Relaxed structures from a DFT study of a 5-layer stack of BN in Ab Bc Ab Ca Ab stacking; sites lettered from the bottom, anions in capitals

They can include metastable forms, forms that only their symmetry keeps from distorting, and reference structures, such as a clean host or a free molecule. Many lattices were held, and may come from another functional.

A free-standing sheet (5 B and 5 N atoms), relaxed in r2SCAN+rVV10:
10
Lattice="2.1632 -1.2489 0 2.1632 1.2489 0 0 0 27" pbc="T T F"
N 0 0 6.96
B 1.442 0 6.962
N 1.442 0 10.238
B 2.884 0 10.238
N 0 0 13.501
B 1.442 0 13.501
B 0 0 16.763
N 2.884 0 16.763
N 0 0 20.038
B 1.442 0 20.037

A free-standing sheet (5 B and 5 N atoms), relaxed in rev-vdW-DF2:
10
Lattice="2.1726 -1.2544 0 2.1726 1.2544 0 0 0 27" pbc="T T F"
N 0 0 6.968
B 1.448 0 6.969
N 1.448 0 10.24
B 2.897 0 10.241
N 0 0 13.502
B 1.448 0 13.501
B 0 0 16.76
N 2.897 0 16.76
N 0 0 20.03
B 1.448 0 20.029

A free-standing sheet (5 B and 5 N atoms), relaxed in optB86b-vdW:
10
Lattice="2.1739 -1.2551 0 2.1739 1.2551 0 0 0 27" pbc="T T F"
N 0 0 6.993
B 1.449 0 6.995
N 1.449 0 10.252
B 2.899 0 10.252
N 0 0 13.502
B 1.449 0 13.501
B 0 0 16.749
N 2.899 0 16.749
N 0 0 20.004
B 1.449 0 20.004

A free-standing sheet (5 B and 5 N atoms), relaxed in LDA:
10
Lattice="2.156 -1.2447 0 2.156 1.2447 0 0 0 27" pbc="T T F"
N 0 0 7.042
B 1.437 0 7.044
N 1.437 0 10.27
B 2.875 0 10.27
N 0 0 13.502
B 1.437 0 13.501
B 0 0 16.731
N 2.875 0 16.731
N 0 0 19.956
B 1.437 0 19.954
